Relaxed structures: Ga2TeSe4

A uniaxial stress strained Ga2TeSe4 along [001]. Positive strain is tensile. Indices refer to the conventional cell of the ordered crystal (I4/m). The atoms and the rest of the lattice relaxed, so that the only stress is the imposed one.

Ga2TeSe4 (I4/m), relaxed in PBEsol (GPAW):
{"group": "I4/m", "cell": {"a": 7.412, "c": 6.403}, "sites": [["Ga", "4d", 0, 0.5, 0.25], ["Se", "8h", 0.1684, 0.3157, 0.5], ["Te", "2a", 0, 0, 0]]}

Ga2TeSe4 (I4/m), relaxed in SCAN+rVV10 (VASP):
{"group": "I4/m", "cell": {"a": 7.51, "c": 6.4}, "sites": [["Ga", "4d", 0, 0.5, 0.25], ["Se", "8h", 0.1672, 0.3227, 0.5], ["Te", "2a", 0, 0, 0]]}

Ga2TeSe4 (I4/m), relaxed in CAM-B3LYP (VASP):
{"group": "I4/m", "cell": {"a": 7.892, "c": 6.479}, "sites": [["Ga", "4d", 0, 0.5, 0.25], ["Se", "8h", 0.1486, 0.6737, 0], ["Te", "2a", 0, 0, 0]]}

Ga2TeSe4 (I4/m), -1% uniaxial strain along [001], relaxed in HSE06 (VASP):
{"group": "I4/m", "cell": {"a": 7.698, "c": 6.386}, "sites": [["Ga", "4d", 0, 0.5, 0.25], ["Se", "8h", 0.1629, 0.6728, 0], ["Te", "2a", 0, 0, 0]]}

Ga2TeSe4 (I4/m), -1% uniaxial strain along [001], relaxed in PBEsol (GPAW):
{"group": "I4/m", "cell": {"a": 7.429, "c": 6.338}, "sites": [["Ga", "4d", 0, 0.5, 0.25], ["Se", "8h", 0.1694, 0.3158, 0.5], ["Te", "2a", 0, 0, 0]]}

Ga2TeSe4 (I4/m), -1% uniaxial strain along [001], relaxed in r2SCAN (VASP):
{"group": "I4/m", "cell": {"a": 7.66, "c": 6.37}, "sites": [["Ga", "4d", 0, 0.5, 0.25], ["Se", "8h", 0.1685, 0.6702, 0], ["Te", "2a", 0, 0, 0]]}

Ga2TeSe4 (I4/m), -1% uniaxial strain along [001], relaxed in SCAN+rVV10 (VASP):
{"group": "I4/m", "cell": {"a": 7.53, "c": 6.336}, "sites": [["Ga", "4d", 0, 0.5, 0.25], ["Se", "8h", 0.1681, 0.323, 0.5], ["Te", "2a", 0, 0, 0]]}

Ga2TeSe4 (I4/m), -1% uniaxial strain along [001], relaxed in CAM-B3LYP (VASP):
{"group": "I4/m", "cell": {"a": 7.919, "c": 6.414}, "sites": [["Ga", "4d", 0, 0.5, 0.25], ["Se", "8h", 0.148, 0.3254, 0], ["Te", "2a", 0, 0, 0]]}

Ga2TeSe4 (I4/m), +1% uniaxial strain along [001], relaxed in HSE06 (VASP):
{"group": "I4/m", "cell": {"a": 7.648, "c": 6.515}, "sites": [["Ga", "4d", 0, 0.5, 0.25], ["Se", "8h", 0.1639, 0.6708, 0], ["Te", "2a", 0, 0, 0]]}

Ga2TeSe4 (I4/m), +1% uniaxial strain along [001], relaxed in PBEsol (GPAW):
{"group": "I4/m", "cell": {"a": 7.395, "c": 6.466}, "sites": [["Ga", "4d", 0, 0.5, 0.25], ["Se", "8h", 0.1676, 0.3157, 0.5], ["Te", "2a", 0, 0, 0]]}

Ga2TeSe4 (I4/m), +1% uniaxial strain along [001], relaxed in r2SCAN (VASP):
{"group": "I4/m", "cell": {"a": 7.622, "c": 6.499}, "sites": [["Ga", "4d", 0, 0.5, 0.25], ["Se", "8h", 0.1685, 0.3311, 0.5], ["Te", "2a", 0, 0, 0]]}

Ga2TeSe4 (I4/m), +1% uniaxial strain along [001], relaxed in SCAN+rVV10 (VASP):
{"group": "I4/m", "cell": {"a": 7.491, "c": 6.464}, "sites": [["Ga", "4d", 0, 0.5, 0.25], ["Se", "8h", 0.1663, 0.3224, 0.5], ["Te", "2a", 0, 0, 0]]}

Ga2TeSe4 (I4/m), +1% uniaxial strain along [001], relaxed in CAM-B3LYP (VASP):
{"group": "I4/m", "cell": {"a": 7.887, "c": 6.543}, "sites": [["Ga", "4d", 0, 0.5, 0.25], ["Se", "8h", 0.1479, 0.6731, 0], ["Te", "2a", 0, 0, 0]]}

Ga2TeSe4 (I4/m), +2% uniaxial strain along [001], relaxed in HSE06 (VASP):
{"group": "I4/m", "cell": {"a": 7.649, "c": 6.579}, "sites": [["Ga", "4d", 0, 0.5, 0.25], ["Se", "8h", 0.1629, 0.6703, 0], ["Te", "2a", 0, 0, 0]]}

Ga2TeSe4 (I4/m), +2% uniaxial strain along [001], relaxed in PBEsol (GPAW):
{"group": "I4/m", "cell": {"a": 7.381, "c": 6.53}, "sites": [["Ga", "4d", 0, 0.5, 0.25], ["Se", "8h", 0.1667, 0.3159, 0.5], ["Te", "2a", 0, 0, 0]]}

Ga2TeSe4 (I4/m), +2% uniaxial strain along [001], relaxed in r2SCAN (VASP):
{"group": "I4/m", "cell": {"a": 7.608, "c": 6.563}, "sites": [["Ga", "4d", 0, 0.5, 0.25], ["Se", "8h", 0.1678, 0.3312, 0.5], ["Te", "2a", 0, 0, 0]]}

Ga2TeSe4 (I4/m), +2% uniaxial strain along [001], relaxed in SCAN+rVV10 (VASP):
{"group": "I4/m", "cell": {"a": 7.473, "c": 6.528}, "sites": [["Ga", "4d", 0, 0.5, 0.25], ["Se", "8h", 0.1655, 0.3223, 0.5], ["Te", "2a", 0, 0, 0]]}

Ga2TeSe4 (I4/m), +2% uniaxial strain along [001], relaxed in CAM-B3LYP (VASP):
{"group": "I4/m", "cell": {"a": 7.868, "c": 6.608}, "sites": [["Ga", "4d", 0, 0.5, 0.25], ["Se", "8h", 0.148, 0.6724, 0], ["Te", "2a", 0, 0, 0]]}

Ga2TeSe4 (I4/m), +2% uniaxial strain along [001], other dimensions held, relaxed in HSE06 (VASP):
{"group": "I4/m", "cell": {"a": 7.676, "c": 6.579}, "sites": [["Ga", "4d", 0, 0.5, 0.25], ["Se", "8h", 0.1613, 0.6708, 0], ["Te", "2a", 0, 0, 0]]}

Ga2TeSe4 (I4/m), +2% uniaxial strain along [001], other dimensions held, relaxed in PBEsol (GPAW):
{"group": "I4/m", "cell": {"a": 7.411, "c": 6.53}, "sites": [["Ga", "4d", 0, 0.5, 0.25], ["Se", "8h", 0.1673, 0.3176, 0.5], ["Te", "2a", 0, 0, 0]]}

Ga2TeSe4 (I4/m), +2% uniaxial strain along [001], other dimensions held, relaxed in r2SCAN (VASP):
{"group": "I4/m", "cell": {"a": 7.642, "c": 6.563}, "sites": [["Ga", "4d", 0, 0.5, 0.25], ["Se", "8h", 0.1668, 0.6684, 0], ["Te", "2a", 0, 0, 0]]}

Ga2TeSe4 (I4/m), +2% uniaxial strain along [001], other dimensions held, relaxed in SCAN+rVV10 (VASP):
{"group": "I4/m", "cell": {"a": 7.511, "c": 6.528}, "sites": [["Ga", "4d", 0, 0.5, 0.25], ["Se", "8h", 0.1661, 0.3243, 0.5], ["Te", "2a", 0, 0, 0]]}

Ga2TeSe4 (I4/m), +2% uniaxial strain along [001], other dimensions held, relaxed in CAM-B3LYP (VASP):
{"group": "I4/m", "cell": {"a": 7.899, "c": 6.608}, "sites": [["Ga", "4d", 0, 0.5, 0.25], ["Se", "8h", 0.1461, 0.673, 0], ["Te", "2a", 0, 0, 0]]}
